Crystal record: SrCuS2 (P4/mmm)

SrCuS2 was modelled from SrAgO2 (Cmme; itself a constructed crystal) by replacing Ag by Cu, then replacing O by S.

r2SCAN: meta-GGA DFT (VASP), gave the structure
HSE06: hybrid DFT (VASP), at the r2SCAN geometry
PBEsol: plane-wave DFT (VASP), relaxed for itself

Computing times, on virtual CPUs of a shared Intel Xeon server
Method | k-points | One run
r2SCAN (VASP) | 8×8×9 | not given
r2SCAN (GPAW) | 8×8×9 | 1.7 min on 6 CPUs
PBEsol (VASP) | 8×8×9 | not given
TPSS (VASP) | 8×8×9 | not given
MS-B86bl (VASP) | 8×8×9 | not given
HSE06 (VASP) | 8×8×8 | not given
N12-SX (VASP) | 8×8×8 | not given
RPA@r2SCAN (VASP) | n/a | not given
One run is the wall time to compute the 4-atom cell from scratch, at fixed geometry with those k-points, plus any analysis of its bands, orbitals and charges, which differs between methods. HSE06 (VASP) takes its exact exchange from every second k-point along each axis. N12-SX (VASP) takes its exact exchange from every second k-point along each axis. The RPA's time for a cell covers about twenty starts of its program, on the primitive cell and several k-meshes, which count as one run.

The formation energy's elemental references include the S8 molecule. The Fermi velocity is from interpolated bands, which at times puts it 10 to 20% too low. HSE06 tends to make a metal's bands too wide and its moments too large, so a GGA is often nearer to measurement. The density of states is a broadened average over interpolated bands, and can be 20% or more from the value at the Fermi level itself.

Property | r2SCAN | HSE06 | PBEsol
Formation energy (eV/atom) | −1.242 | n/a | −1.091
Volume per atom (Å³) | 21.89 | n/a | 21.17
Density of states at E_F (states/eV per atom) | 0.28 | 0.19 | 0.28
Highest phonon at Γ (cm⁻¹) | n/a | n/a | 313
Mean Fermi velocity (10⁵ m/s) | 6.8 | 10.3 | 6.8

It has no band gap in r2SCAN, and the states at the Fermi level are mainly S p and Cu d. It has none in HSE06 or N12-SX either.

At 0 K, PBEsol finds no imaginary vibration at the zone centre. The RPA's numerical error is about 5 meV per atom in a crystal with a clear gap and 15 in one without, or at times three times that, so it doesn't resolve smaller differences. In RPA@r2SCAN (VASP), at the r2SCAN geometry, this crystal's formation energy from the elements is −1.288 eV/atom.

data_SrCuS2
_symmetry_space_group_name_H-M 'P4/mmm'
_symmetry_Int_Tables_number 123
_cell_length_a 4.663
_cell_length_b 4.663
_cell_length_c 4.027
_cell_angle_alpha 90
_cell_angle_beta 90
_cell_angle_gamma 90
loop_
_atom_site_label
_atom_site_fract_x
_atom_site_fract_y
_atom_site_fract_z
S1 0 0.5 0
Sr1 0 0 0.5
Cu1 0.5 0.5 0